Relaxed surfaces of CuBi (Pmma)

Miller indices refer to the conventional cell with roughly a = 5.2 Å, b = 4.2 Å, c = 8.0 Å. A slab's termination, or an adsorbate's site, needn't be the most stable one. Unless it was free, the lattice is the bulk crystal's, which may come from another functional.

A (001) slab (4 Bi and 4 Cu atoms), relaxed in RPBE:
8
Lattice="4.217 0 0 0 5.12 0 0 0 19.6612" pbc="T T F"
Bi 0 3.84 7.245
Bi 2.108 1.28 7.707
Cu 2.108 3.84 9.198
Cu 0 0 9.831
Cu 0 2.56 9.831
Cu 2.108 1.28 10.464
Bi 2.108 3.84 11.954
Bi 0 1.28 12.417

A (001) slab with N added as an adsorbate (8 Bi, 8 Cu and 1 N atoms), relaxed in RPBE with the first 10 atoms held:
17
Lattice="4.217 5.12 0 -4.217 5.12 0 0 0 19.6612" pbc="T T F"
Bi 0 3.84 5.995
Bi 0 8.96 5.995
Bi -2.108 6.4 6.457
Bi 2.108 6.4 6.457
Cu -2.108 3.84 7.948
Cu 2.108 3.84 7.948
Cu 0 0 8.581
Cu 0 2.56 8.581
Cu 0 5.12 8.581
Cu 0 7.68 8.581
Cu -2.122 6.401 9.252
Cu 2.122 6.401 9.252
Bi -1.843 3.785 10.825
Bi 1.843 3.785 10.825
Bi 0 6.594 11.163
Bi 0 0.9 11.324
N 0 3.026 11.92

A (001) slab with N added as an adsorbate (8 Bi, 8 Cu and 1 N atoms), relaxed in RPBE with the first 10 atoms held:
17
Lattice="4.217 5.12 0 -4.217 5.12 0 0 0 19.6612" pbc="T T F"
Bi 0 3.84 5.995
Bi 0 8.96 5.995
Bi -2.108 6.4 6.457
Bi 2.108 6.4 6.457
Cu -2.108 3.84 7.948
Cu 2.108 3.84 7.948
Cu 0 0 8.581
Cu 0 2.56 8.581
Cu 0 5.12 8.581
Cu 0 7.68 8.581
Cu 2.108 6.4 9.135
Cu -2.108 6.4 9.175
Bi -2.108 3.833 10.709
Bi 2.108 3.847 10.709
N 2.108 6.4 11.122
Bi 0.221 1.28 11.323
Bi -0.221 6.4 11.323

A (001) slab with N added as an adsorbate (8 Bi, 8 Cu and 1 N atoms), relaxed in RPBE with the first 10 atoms held:
17
Lattice="4.217 5.12 0 -4.217 5.12 0 0 0 19.6612" pbc="T T F"
Bi 0 3.84 5.995
Bi 0 8.96 5.995
Bi -2.108 6.4 6.457
Bi 2.108 6.4 6.457
Cu -2.108 3.84 7.948
Cu 2.108 3.84 7.948
Cu 0 0 8.581
Cu 0 2.56 8.581
Cu 0 5.12 8.581
Cu 0 7.68 8.581
Cu -2.108 6.407 9.247
Cu 2.104 6.351 9.164
Bi -1.66 3.778 10.746
Bi 1.677 4.036 10.775
Bi -0.067 1.027 11.288
N -2.024 5.987 11.267
Bi 0.108 6.863 11.272

A (001) slab (8 Bi and 8 Cu atoms), relaxed in RPBE with the first 10 atoms held:
16
Lattice="4.217 5.12 0 -4.217 5.12 0 0 0 19.6612" pbc="T T F"
Bi 0 3.84 5.995
Bi 0 8.96 5.995
Bi -2.108 6.4 6.457
Bi 2.108 6.4 6.457
Cu -2.108 3.84 7.948
Cu 2.108 3.84 7.948
Cu 0 0 8.581
Cu 0 2.56 8.581
Cu 0 5.12 8.581
Cu 0 7.68 8.581
Cu -2.109 6.398 9.218
Cu 2.109 6.399 9.217
Bi -2.063 3.849 10.728
Bi 2.06 3.83 10.727
Bi -0.013 1.24 11.156
Bi 0.012 6.442 11.155

A (112) slab (40 Bi and 40 Cu atoms), relaxed in r2SCAN+rVV10 with the first 30 atoms held:
80
Lattice="6.633 0 0 -2.5423 20.6654 0 0 0 27.0987" pbc="T T F"
Bi 5.645 4.803 11.342
Cu 0.352 7.281 11.257
Bi 4.374 15.135 11.342
Cu -0.919 17.614 11.257
Bi 2.328 5.161 11.633
Bi 1.057 15.493 11.633
Cu 4.657 7.256 12.285
Cu 3.386 17.589 12.285
Bi 0.352 9.352 12.938
Bi -0.919 19.685 12.938
Bi 3.669 9.71 13.228
Bi 2.398 20.043 13.228
Cu 2.328 7.232 13.314
Cu 1.057 17.565 13.314
Cu 0 6.231 13.549
Cu -1.271 16.564 13.549
Cu 4.305 5.23 13.785
Cu 3.033 15.563 13.785
Bi 2.964 2.752 13.87
Bi 1.693 13.084 13.87
Bi -0.352 3.11 14.161
Bi -1.624 13.442 14.161
Cu 1.976 5.206 14.813
Cu 0.705 15.538 14.813
Bi 4.305 7.302 15.466
Bi 3.033 17.634 15.466
Cu -0.352 5.181 15.841
Bi 0.988 7.66 15.756
Cu -1.624 15.514 15.841
Bi -0.283 17.992 15.756
Bi 0.71 1.088 6.555
Bi 3.454 11.307 7.204
Bi 0.149 12.088 7.485
Cu 1.218 9.698 7.733
Bi 3.107 2.739 7.759
Cu 2.745 0.065 8.003
Cu 5.171 1.101 8.018
Cu -1.093 9.979 8.544
Bi 0.102 17.938 8.481
Cu -2.144 19.859 8.46
Bi 1.694 7.121 8.684
Cu 3.239 9.292 8.996
Bi 5.128 7.248 9.059
Bi 3.465 17.404 9.112
Cu 2.064 19.725 9.152
Bi 0.716 1.599 9.794
Cu 0.79 9.42 10.113
Bi 3.372 11.695 10.25
Cu -0.371 19.936 10.296
Bi -0.109 11.945 10.527
Bi 4.046 1.314 10.601
Cu 4.978 9.314 10.878
Cu 3.808 19.588 10.863
Cu 1.432 18.327 11.017
Cu 2.696 8.123 11.066
Cu 2.666 14.672 16.033
Cu 3.93 4.468 16.082
Cu 1.554 3.207 16.236
Cu 0.384 13.481 16.22
Bi 3.858 0.816 16.498
Bi -1.163 10.85 16.571
Cu 5.733 2.859 16.803
Bi 1.99 11.1 16.849
Cu 4.571 13.374 16.986
Bi 0.555 0.53 17.305
Cu 3.297 3.07 17.946
Bi 1.897 5.391 17.986
Bi 0.234 15.546 18.04
Cu 2.123 13.503 18.103
Bi 3.668 15.674 18.415
Cu 0.873 2.935 18.639
Bi 5.26 4.857 18.618
Cu -0.178 12.816 18.555
Cu 2.733 1.029 19.081
Cu 5.159 2.065 19.096
Bi 2.255 20.056 19.34
Cu 4.144 13.097 19.366
Bi 5.213 10.707 19.614
Bi 1.908 11.488 19.895
Bi 0.561 1.041 20.544

A (101) slab (24 Bi and 24 Cu atoms), relaxed in r2SCAN+rVV10:
48
Lattice="4.217 0 0 0 19.0366 0 0 0 27.4437" pbc="T T F"
Bi 2.108 8.924 6.838
Cu 0 7.316 7.404
Bi 2.108 18.433 7.751
Cu 2.108 6.908 8.589
Bi 0 10.511 8.783
Bi 0 1.223 9.177
Bi 0 5.143 9.222
Cu 2.108 16.358 9.326
Cu 0 7.805 9.772
Bi 0 14.814 9.776
Cu 0 17.563 9.866
Cu 2.108 9.092 10.058
Cu 2.108 18.824 10.535
Bi 2.108 11.759 11.183
Bi 2.108 6.548 11.29
Cu 0 9.644 11.368
Cu 0 0.212 11.805
Bi 2.108 2.484 11.868
Bi 2.108 16.564 12.024
Cu 2.108 9.608 12.754
Cu 2.108 0.179 13.244
Bi 0 13.647 13.153
Cu 0 10.874 13.477
Bi 0 4.188 13.725
Bi 0 8.084 13.718
Cu 0 1.399 13.966
Cu 2.108 12.093 14.2
Bi 0 17.662 14.291
Cu 2.108 2.664 14.69
Bi 2.108 14.745 15.42
Bi 2.108 9.788 15.576
Cu 0 12.061 15.639
Cu 0 2.628 16.076
Bi 2.108 5.725 16.154
Bi 2.108 0.513 16.261
Cu 2.108 12.485 16.909
Cu 2.108 3.181 17.386
Cu 0 13.746 17.577
Cu 0 4.467 17.671
Bi 0 16.495 17.668
Cu 2.108 14.951 18.118
Bi 0 7.13 18.222
Bi 0 11.05 18.267
Bi 0 1.761 18.661
Cu 2.108 5.365 18.855
Bi 2.108 12.876 19.693
Cu 0 4.957 20.04
Bi 2.108 3.349 20.606

A (101) slab (40 Bi and 40 Cu atoms), relaxed in r2SCAN+rVV10:
80
Lattice="4.217 0 0 0 19.0366 0 0 0 36.076" pbc="T T F"
Bi 2.108 9.47 6.963
Bi 2.108 18.525 7.259
Cu 0 8.132 7.919
Bi 0 1.222 8.804
Cu 2.108 16.405 8.804
Cu 2.108 7.683 9.008
Bi 0 5.692 9.126
Bi 0 10.712 9.112
Cu 0 17.602 9.22
Bi 0 14.844 9.439
Cu 2.108 18.66 10.134
Cu 0 8.164 10.465
Cu 2.108 9.402 10.868
Cu 0 0.015 11.396
Bi 2.108 2.286 11.407
Bi 2.108 6.491 11.406
Bi 2.108 12.177 11.544
Bi 2.108 16.276 11.523
Cu 0 10.26 11.856
Cu 2.108 19.026 12.778
Bi 0 3.993 13.248
Cu 2.108 10.048 13.289
Cu 0 1.23 13.583
Bi 0 13.673 13.603
Bi 0 8.206 13.674
Bi 0 17.494 13.831
Cu 2.108 2.467 14.299
Cu 0 10.907 14.29
Cu 2.108 12.218 14.769
Bi 2.108 0.205 15.724
Cu 0 2.631 15.685
Bi 2.108 5.107 15.68
Bi 2.108 9.822 16.044
Bi 2.108 14.772 16.041
Cu 0 12.545 16.141
Cu 2.108 2.825 17.086
Cu 2.108 12.521 17.53
Bi 0 6.874 17.64
Cu 0 4.089 17.717
Bi 0 16.501 17.954
Bi 0 1.28 18.122
Bi 0 10.907 18.436
Cu 0 13.692 18.359
Cu 2.108 5.259 18.546
Cu 2.108 14.956 18.99
Cu 0 5.235 19.935
Bi 2.108 3.008 20.035
Bi 2.108 7.959 20.032
Bi 2.108 12.673 20.396
Cu 0 15.149 20.391
Bi 2.108 17.576 20.352
Cu 2.108 5.563 21.307
Cu 0 6.873 21.786
Cu 2.108 15.314 21.777
Bi 0 0.287 22.245
Bi 0 9.574 22.402
Bi 0 4.108 22.473
Cu 0 16.55 22.493
Cu 2.108 7.732 22.787
Bi 0 13.788 22.828
Cu 2.108 17.792 23.298
Cu 0 7.521 24.22
Bi 2.108 5.603 24.532
Bi 2.108 1.505 24.553
Bi 2.108 11.29 24.67
Bi 2.108 15.494 24.669
Cu 0 17.766 24.68
Cu 2.108 8.378 25.208
Cu 0 9.616 25.611
Cu 2.108 18.157 25.942
Bi 0 2.936 26.637
Cu 0 0.178 26.856
Bi 0 7.069 26.964
Bi 0 12.089 26.95
Cu 2.108 10.098 27.068
Cu 2.108 1.376 27.272
Bi 0 16.559 27.272
Cu 0 9.649 28.157
Bi 2.108 18.293 28.817
Bi 2.108 8.31 29.113

A (211) slab (20 Bi and 20 Cu atoms), relaxed in r2SCAN+rVV10 with the first 12 atoms held:
40
Lattice="9.0646 0 0 -3.9236 9.0527 0 0 0 23.9777" pbc="T T F"
Bi 2.928 8.818 10.276
Bi -1.138 9.02 10.414
Bi 4.317 6.007 11.452
Bi 0.251 6.209 11.591
Cu 7.527 2.022 11.823
Cu 0 0 11.989
Cu -1.962 4.526 11.989
Cu -2.386 7.031 12.154
Bi 4.89 2.843 12.387
Bi 0.824 3.045 12.525
Bi 6.279 0.033 13.564
Bi 2.213 0.235 13.702
Bi 7.862 0.236 7.425
Bi 3.82 0.271 7.445
Cu -1.554 4.924 7.922
Cu -1.819 7.391 7.946
Cu 1.304 0.738 7.959
Cu -0.275 2.734 7.994
Bi 4.958 5.829 8.059
Bi 0.73 6.077 8.402
Bi 6.243 2.847 9.033
Bi 2.222 3.056 9.071
Cu 5.505 8.057 9.658
Cu -2.158 5.981 10.022
Cu 0.177 1.51 10.1
Cu -0.48 3.993 10.081
Cu 5.621 5.06 13.897
Cu 4.964 7.543 13.878
Cu 7.299 3.071 13.956
Cu -0.364 0.996 14.32
Bi 2.919 5.997 14.906
Bi -1.102 6.205 14.945
Bi 4.411 2.976 15.575
Bi 0.183 3.224 15.919
Cu 6.96 1.661 16.032
Cu 5.416 6.319 15.983
Cu 3.837 8.314 16.019
Cu 6.695 4.129 16.056
Bi 1.321 8.782 16.533
Bi -2.721 8.817 16.553

A (011) slab (12 Bi and 12 Cu atoms), relaxed in r2SCAN+rVV10:
24
Lattice="5.12 0 0 0 9.0646 0 0 0 25.0735" pbc="T T F"
Bi 3.84 3.138 6.75
Bi 3.84 0.225 7.483
Cu 1.28 3.385 7.457
Cu 2.582 2.062 9.068
Cu 5.098 2.062 9.068
Bi 1.28 8.515 9.463
Bi 1.28 4.33 9.933
Cu 3.84 0.484 10.489
Cu 1.28 1.621 11.114
Bi 3.84 6.945 11.263
Bi 3.84 2.981 11.592
Cu 0 0 12.537
Cu 2.56 0 12.537
Bi 1.28 6.084 13.482
Bi 1.28 2.119 13.811
Cu 3.84 7.444 13.96
Cu 1.28 8.58 14.584
Bi 3.84 4.735 15.14
Bi 3.84 0.549 15.61
Cu 0.022 7.003 16.006
Cu 2.538 7.003 16.006
Cu 3.84 5.679 17.616
Bi 1.28 8.84 17.591
Bi 1.28 5.927 18.323

A (213) slab (28 Bi and 28 Cu atoms), relaxed in r2SCAN+rVV10 with the first 22 atoms held:
56
Lattice="9.8664 0 0 0.9478 10.3674 0 0 0 27.204" pbc="T T F"
Bi 1.138 2.964 11.506
Cu 8.348 9.881 11.51
Cu 0 0 11.908
Cu 4.933 0 11.908
Cu 2.467 0.487 12.307
Bi 9.676 7.404 12.311
Bi 4.269 2.628 12.644
Bi 2.94 6.354 12.866
Bi 7.4 1.578 13.199
Cu 4.743 8.495 13.204
Cu 2.276 8.982 13.602
Cu 7.209 8.982 13.602
Bi 6.071 6.018 14.005
Cu 9.676 9.468 14
Bi 0.664 1.242 14.338
Bi 9.202 4.968 14.56
Bi 3.795 0.192 14.893
Cu 1.138 7.109 14.897
Cu 3.605 7.596 15.296
Cu 8.538 7.596 15.296
Bi 2.467 4.632 15.698
Cu 6.071 8.083 15.694
Bi 9.178 1.077 7.326
Bi 2.936 0.438 7.705
Cu 4.799 2.22 8.448
Cu 7.273 2.522 8.642
Bi 7.173 10.322 8.649
Cu 2.405 2.934 8.771
Cu 9.756 3.11 8.865
Bi 1.319 5.295 9.27
Bi 10.193 9.161 9.455
Cu 1.065 0.945 9.716
Bi 4.644 4.371 9.859
Cu 3.524 1.288 10.298
Bi 3.548 8.933 10.358
Cu 8.574 1.47 10.455
Bi 8.008 4.205 10.63
Cu 6.048 1.83 10.674
Bi 6.543 7.746 11.197
Bi 7.876 10.217 16.007
Cu 7.423 5.766 16.53
Bi 5.463 3.391 16.574
Cu 4.898 6.126 16.749
Bi 1.004 9.03 16.846
Cu 9.947 6.308 16.906
Bi 8.828 3.225 17.345
Cu 2.54 6.651 17.488
Bi 4.226 8.802 17.749
Bi 2.286 2.301 17.934
Cu 3.715 4.486 18.339
Cu 1.199 4.662 18.433
Cu 6.199 5.074 18.562
Bi 7.246 7.641 18.556
Cu 8.673 5.376 18.756
Bi 0.669 7.158 19.499
Bi 4.293 6.519 19.878

A (210) slab (20 Bi and 20 Cu atoms), relaxed in r2SCAN+rVV10 with the first 10 atoms held:
40
Lattice="8.0239 0 0 0 9.8664 0 0 0 25.4016" pbc="T T F"
Bi 5.524 4.269 11.607
Bi 2.5 9.202 11.607
Cu 0.629 1.138 12.701
Bi 5.985 1.138 12.701
Cu 0 3.605 12.701
Bi 2.039 6.071 12.701
Cu 7.395 6.071 12.701
Cu 0 8.538 12.701
Bi 2.5 2.94 13.795
Bi 5.524 7.874 13.795
Bi 2.35 2.314 7.382
Cu 0.4 3.758 8.409
Bi 2.068 8.958 8.447
Cu 0.198 1.243 8.467
Bi 5.844 4.251 8.554
Cu 7.734 6.201 8.631
Cu 7.502 8.727 8.654
Bi 2.324 5.597 9.007
Bi 5.619 0.731 9.296
Bi 5.846 7.338 10.229
Cu 7.41 2.542 10.473
Bi 2.134 2.574 10.459
Cu 0.596 7.442 10.567
Cu 7.94 0.086 10.691
Cu 0.25 4.912 10.683
Cu 7.774 2.298 14.719
Cu 0.084 7.123 14.71
Cu 7.428 9.634 14.835
Bi 5.89 4.636 14.943
Cu 0.614 4.668 14.929
Bi 2.178 9.738 15.172
Bi 2.405 6.478 16.106
Bi 5.7 1.613 16.395
Cu 0.522 8.348 16.748
Cu 0.29 1.009 16.77
Bi 2.18 2.958 16.847
Cu 7.826 5.966 16.935
Cu 7.624 3.452 16.993
Bi 5.956 8.118 16.955
Bi 5.674 4.895 18.02

A (111) slab (32 Bi and 32 Cu atoms), relaxed in r2SCAN+rVV10:
64
Lattice="9.0646 0 0 -3.9236 12.6726 0 0 0 26.5252" pbc="T T F"
Cu 5.093 12.639 7.578
Cu 7.472 1.792 8.029
Bi 2.517 11.95 8.197
Cu 5.659 8.084 8.38
Bi 3.121 8.845 8.447
Bi 4.961 2.475 8.472
Bi 0.831 2.493 8.662
Bi 4.405 5.598 8.719
Cu 7.18 4.114 8.847
Cu 5.262 10.524 8.829
Bi -1.685 12.181 8.845
Bi 0.205 5.795 8.863
Bi -0.939 8.755 8.924
Cu 6.754 6.4 9.77
Cu 8.472 0.212 9.897
Cu 6.929 2.124 10.377
Cu 5.024 8.744 10.595
Cu 3.493 10.748 10.642
Cu 5.651 4.225 10.866
Bi 2.934 4.843 11.429
Bi 0.963 11.252 11.448
Bi 2.415 8.23 11.574
Bi -3.047 11.3 11.648
Bi 4.359 1.759 11.694
Cu 5.219 6.513 11.73
Bi 0.282 1.984 11.803
Bi -0.99 5.014 11.86
Bi -1.658 8.291 11.912
Cu 7.166 0.218 12.008
Cu 6.74 2.62 12.734
Cu 4.765 8.684 12.995
Cu 3.192 10.644 13.179
Cu 5.128 4.489 13.346
Cu 3.555 6.448 13.53
Cu 1.58 12.513 13.791
Cu 5.078 2.242 14.517
Bi 0.913 6.841 14.613
Bi 2.897 0.476 14.722
Bi 0.246 10.118 14.665
Bi 7.884 0.701 14.831
Cu 3.102 8.62 14.795
Bi 2.302 3.833 14.877
Bi 5.906 6.903 14.952
Bi 7.358 3.88 15.078
Bi 5.386 10.29 15.096
Cu 2.669 10.908 15.659
Cu 4.827 4.384 15.883
Cu 3.296 6.388 15.93
Cu 5.315 0.336 16.148
Cu 3.772 2.248 16.628
Cu 1.566 8.733 16.756
Bi 0.195 6.378 17.601
Bi 0.94 2.952 17.68
Cu 3.058 4.609 17.696
Bi -0.949 9.337 17.662
Cu 1.141 11.019 17.678
Bi 3.915 9.535 17.806
Bi -1.575 12.639 17.863
Bi 5.199 6.288 18.078
Cu 2.661 7.049 18.145
Bi 3.359 12.658 18.053
Bi 5.804 3.183 18.328
Cu 4.772 0.668 18.496
Cu 3.227 2.494 18.947

A (111) slab (48 Bi and 48 Cu atoms), relaxed in r2SCAN+rVV10:
96
Lattice="9.0646 0 0 -3.9236 12.6726 0 0 0 32.5578" pbc="T T F"
Cu 5.075 12.563 7.608
Cu 7.522 1.759 8.119
Cu 5.695 8.031 8.236
Bi 2.522 11.848 8.341
Bi 3.146 8.745 8.417
Bi 4.979 2.371 8.483
Bi 0.969 2.262 8.67
Bi 4.379 5.502 8.651
Bi 0.096 5.649 8.656
Bi -1.628 12.009 8.674
Cu 7.013 4.114 8.829
Cu 5.24 10.452 8.828
Bi -0.884 8.6 8.87
Cu 6.64 6.408 9.801
Cu 8.482 0.126 9.942
Cu 7.016 2.185 10.455
Cu 5.099 8.581 10.484
Cu 3.632 10.616 10.803
Cu 5.64 4.241 10.922
Bi 2.959 4.843 11.441
Bi 2.423 8.087 11.531
Bi -2.853 11.196 11.544
Bi 1.06 11.218 11.473
Bi 4.385 1.739 11.619
Bi -0.859 4.902 11.586
Bi 0.345 1.884 11.821
Cu 5.187 6.511 11.867
Bi -1.623 8.201 11.883
Cu 7.178 0.2 12.013
Cu 6.68 2.539 12.839
Cu 4.68 8.794 12.859
Cu 5.05 4.413 13.337
Cu 3.113 10.71 13.293
Cu 3.572 6.415 13.746
Cu 5.556 0.015 13.866
Bi 0.992 6.925 14.54
Bi 2.965 0.581 14.565
Bi 2.367 3.868 14.749
Bi 0.44 10.181 14.692
Bi 7.989 0.708 14.791
Cu 5.161 2.33 14.817
Bi 5.961 7.02 14.831
Cu 3.161 8.69 14.83
Bi 5.402 10.377 14.928
Bi 7.375 4.049 14.977
Cu 4.724 4.617 15.794
Cu 2.77 11.004 15.772
Cu 3.187 6.581 16.234
Cu 5.133 0.277 16.324
Cu 3.596 2.241 16.764
Cu 1.626 8.527 16.786
Bi 0.945 2.809 17.581
Bi -1.005 9.154 17.63
Cu 3.16 4.528 17.741
Cu 1.236 10.84 17.727
Bi -1.564 12.511 17.727
Bi 5.953 2.99 17.809
Bi 0.331 6.151 17.766
Bi 3.957 9.35 17.866
Bi 5.355 6.278 17.993
Bi 3.404 12.606 18.018
Cu 2.764 6.844 18.692
Cu 4.748 0.444 18.812
Cu 3.27 2.445 19.221
Cu 1.283 8.821 19.265
Cu 1.64 4.319 19.719
Cu -0.284 10.737 19.699
Cu 1.142 6.658 20.545
Cu 3.133 0.348 20.691
Bi -1.089 4.975 20.737
Bi -3.045 11.33 20.675
Bi 3.935 5.119 20.939
Bi 0.115 1.956 20.972
Bi -1.815 8.335 21.014
Bi 1.973 11.444 21.026
Bi 5.361 2.016 21.117
Bi 3.337 8.313 21.085
Cu 2.681 2.618 21.636
Cu 0.764 8.915 21.755
Cu 1.304 4.673 22.103
Cu -0.702 10.95 22.073
Cu -0.162 6.732 22.616
Cu 1.68 0.45 22.757
Cu 1.307 2.744 23.729
Cu -0.844 9.079 23.73
Bi 5.281 10.931 23.687
Bi 8.225 1.209 23.902
Bi 3.941 1.357 23.907
Bi 7.351 4.596 23.887
Bi 6.025 7.522 23.884
Bi 3.341 4.487 24.075
Bi 1.251 10.786 24.141
Bi 1.875 7.683 24.217
Cu -1.298 11.5 24.322
Cu 0.798 5.099 24.438
Cu -0.678 6.968 24.95

A (312) slab (56 Bi and 56 Cu atoms), relaxed in r2SCAN+rVV10 with the first 38 atoms held:
112
Lattice="11.6411 0 0 4.9511 20.224 0 0 0 24.7621" pbc="T T F"
Bi 11.184 9.443 10.529
Bi 13.659 19.555 10.529
Cu 8.586 2.507 10.909
Cu 11.061 12.619 10.909
Bi 8.464 5.682 11.289
Bi 10.939 15.794 11.289
Bi 1.723 0.914 11.458
Cu 10.547 0.998 11.508
Bi 4.199 11.026 11.458
Cu 13.022 11.11 11.508
Cu 2.476 8.816 11.645
Cu 4.951 18.928 11.645
Cu 3.57 6.522 11.782
Bi 12.394 6.606 11.832
Cu 6.045 16.634 11.782
Bi 14.869 16.718 11.832
Bi 5.653 1.838 12.001
Bi 8.129 11.95 12.001
Cu 5.531 5.013 12.381
Cu 8.006 15.125 12.381
Bi 5.408 8.188 12.761
Bi 7.884 18.3 12.761
Bi 10.309 3.42 12.93
Bi 12.784 13.532 12.93
Cu 7.492 3.505 12.98
Cu 9.967 13.617 12.98
Cu 8.586 1.21 13.117
Cu 11.061 11.322 13.117
Cu 12.156 9.028 13.254
Bi 9.338 9.113 13.304
Cu 14.631 19.14 13.254
Bi 11.814 19.224 13.304
Bi 2.598 4.345 13.473
Bi 5.073 14.457 13.473
Cu 2.476 7.52 13.853
Cu 4.951 17.632 13.853
Bi 11.519 0.583 14.233
Bi 13.994 10.695 14.233
Bi 15.175 19.776 7.132
Bi 12.41 9.389 7.568
Bi 7.809 14.762 7.648
Bi 5.345 4.83 7.696
Cu 3.389 8.946 7.708
Cu 6.207 19.362 7.726
Cu 0.42 1.426 8.028
Cu 5.366 7.508 8.165
Cu 7.74 17.432 8.169
Bi 5.415 10.43 8.269
Bi 2.996 0.918 8.589
Cu 7.45 6.047 8.65
Bi 10.093 6.185 8.584
Cu 9.843 16.085 8.587
Bi 12.463 16.303 8.569
Bi 5.073 17.132 8.674
Bi 7.066 1.744 8.752
Bi 9.482 11.847 8.773
Cu 9.747 1.559 8.895
Cu 8.753 3.909 8.862
Bi 2.659 6.733 8.932
Cu 12.181 11.661 8.926
Cu 11.193 13.999 8.851
Cu 14.154 10.308 9.487
Bi 9.787 18.621 9.569
Cu 16.29 19.93 9.561
Bi 11.461 3.446 9.758
Bi 7.354 8.575 9.767
Bi 13.835 13.476 9.91
Cu 4.354 8.591 10.148
Cu 6.876 18.735 10.089
Bi 6.304 14.284 10.25
Bi 3.847 4.049 10.286
Cu 6.609 4.039 10.252
Cu 9.067 14.15 10.264
Cu 5.628 6.402 10.373
Cu 8.147 16.546 10.434
Cu 7.866 13.704 14.328
Cu 5.434 3.624 14.389
Cu 4.453 5.987 14.511
Bi 7.215 5.977 14.477
Bi 9.709 15.966 14.512
Cu 6.945 16.1 14.498
Cu 6.708 1.435 14.614
Cu 9.136 11.515 14.673
Bi 13.819 16.774 14.852
Bi 3.707 1.451 14.995
Bi 11.242 6.58 15.004
Cu 11.364 10.32 15.201
Bi 6.225 11.629 15.193
Cu 13.5 19.942 15.275
Bi 8.402 3.294 15.83
Cu 15.473 18.589 15.836
Cu 2.309 6.117 15.9
Cu 12.955 8.468 15.867
Cu 4.82 16.251 15.911
Bi 3.996 8.282 16.01
Bi 6.531 18.403 15.989
Cu 3.612 3.979 16.112
Bi 10.94 13.118 16.088
Bi 0.968 3.841 16.178
Bi 8.065 9.108 16.173
Bi 3.549 13.948 16.193
Cu 6.169 14.166 16.175
Bi 10.597 19.82 16.493
Cu 5.695 2.518 16.597
Cu 8.272 12.818 16.593
Cu 10.642 8.6 16.734
Cu 9.805 10.888 17.036
Cu 7.672 1.08 17.054
Bi 5.717 5.196 17.066
Bi 8.204 15.488 17.114
Bi 10.293 0.638 17.194
Bi 12.479 10.474 17.63

A (212) slab (24 Bi and 24 Cu atoms), relaxed in r2SCAN+rVV10 with the first 18 atoms held:
48
Lattice="9.5183 0 0 2.7541 9.4742 0 0 0 26.0181" pbc="T T F"
Bi 5.161 7.589 11.104
Bi 9.865 7.605 11.072
Cu 9.677 2.523 11.747
Bi 8.1 4.858 11.812
Cu 0 0 12.048
Cu 1.377 4.737 12.048
Bi 4.173 4.616 12.285
Cu 2.596 6.952 12.35
Bi 2.407 1.869 13.025
Bi 7.111 1.885 12.993
Cu 9.677 6.277 13.668
Bi 8.1 8.612 13.733
Cu 9.518 3.754 13.97
Cu 10.895 8.491 13.97
Bi 4.173 8.37 14.206
Cu 9.36 1.231 14.271
Bi 2.407 5.623 14.946
Bi 7.111 5.639 14.914
Bi 0.43 0.502 7.345
Bi 10.984 6.793 7.925
Cu 2.825 4.466 8.231
Cu 2.467 1.979 8.366
Cu 4.182 6.573 8.384
Bi 6.822 6.75 8.457
Cu 5.222 8.872 8.556
Bi 9.864 3.718 8.865
Bi 5.179 3.985 9.205
Bi 8.136 1.091 9.826
Cu 2.924 8.297 9.759
Bi 4.207 0.794 10.127
Cu 2.652 5.82 10.232
Cu 1.464 0.914 10.35
Cu 2.554 3.222 10.492
Cu 6.965 0.532 15.526
Cu 8.054 2.839 15.668
Cu 9.62 7.408 15.786
Bi 5.311 2.96 15.891
Bi 1.382 2.663 16.192
Cu 9.349 4.931 16.259
Bi 7.094 9.243 16.813
Bi 9.172 0.036 17.153
Cu 7.051 4.357 17.462
Bi 5.45 6.478 17.561
Cu 8.09 6.656 17.634
Cu 7.051 1.775 17.652
Cu 9.447 8.762 17.787
Bi 10.807 6.435 18.093
Bi 9.088 3.252 18.673

A (311) slab (28 Bi and 28 Cu atoms), relaxed in r2SCAN+rVV10 with the first 22 atoms held:
56
Lattice="9.0646 0 0 3.1792 12.3135 0 0 0 25.0585" pbc="T T F"
Cu 5.565 5.358 10.601
Bi 2.928 6.264 11.015
Bi 6.279 0.303 11.104
Cu 7.103 3.395 11.11
Bi 7.927 6.487 11.117
Bi 2.213 0.525 11.206
Cu 8.64 1.431 11.62
Cu 3.179 11.249 11.886
Cu 3.603 8.753 12.153
Bi 10.031 9.659 12.567
Bi 4.317 3.697 12.656
Cu 5.141 6.79 12.662
Bi 5.965 9.882 12.669
Bi 9.316 3.92 12.758
Cu 6.679 4.826 13.172
Cu 7.103 2.33 13.439
Cu 10.706 12.148 13.705
Bi 4.89 0.741 14.119
Bi 0.824 0.963 14.221
Bi 2.355 7.092 14.208
Cu 3.179 10.185 14.215
Bi 7.354 7.315 14.31
Bi 10.512 12.106 7.421
Cu 3.942 10.987 7.827
Cu 0.607 1.132 7.979
Bi 8.99 6.334 8.119
Bi 3.966 6.038 8.166
Cu 4.732 8.652 8.301
Bi 6.189 12.307 8.255
Cu 6.434 6.8 8.573
Cu 7.285 4.48 8.893
Cu 7.586 1.96 9.074
Bi 7.264 9.341 9.14
Bi 11.292 9.345 9.119
Bi 5.068 2.928 9.25
Bi 9.846 3.362 9.513
Cu 11.886 12.12 9.748
Cu 4.683 10.346 10.129
Cu 5.346 7.932 10.566
Cu 4.986 5.639 14.809
Cu 4.754 8.192 14.76
Cu 5.643 3.211 15.141
Cu 7.022 1.095 15.75
Bi 9.552 10.256 15.69
Bi 8.004 4.618 15.921
Bi 2.853 4.18 15.986
Bi 5.29 10.644 15.951
Cu 11.797 11.583 16.175
Cu 3.07 9.082 16.427
Cu 3.739 6.673 16.728
Cu 5.353 4.715 17.091
Bi 6.219 7.321 17.177
Bi 10.32 7.332 17.189
Bi 9.244 1.589 17.325
Bi 4.489 1.962 17.383
Cu 6.906 2.806 17.456
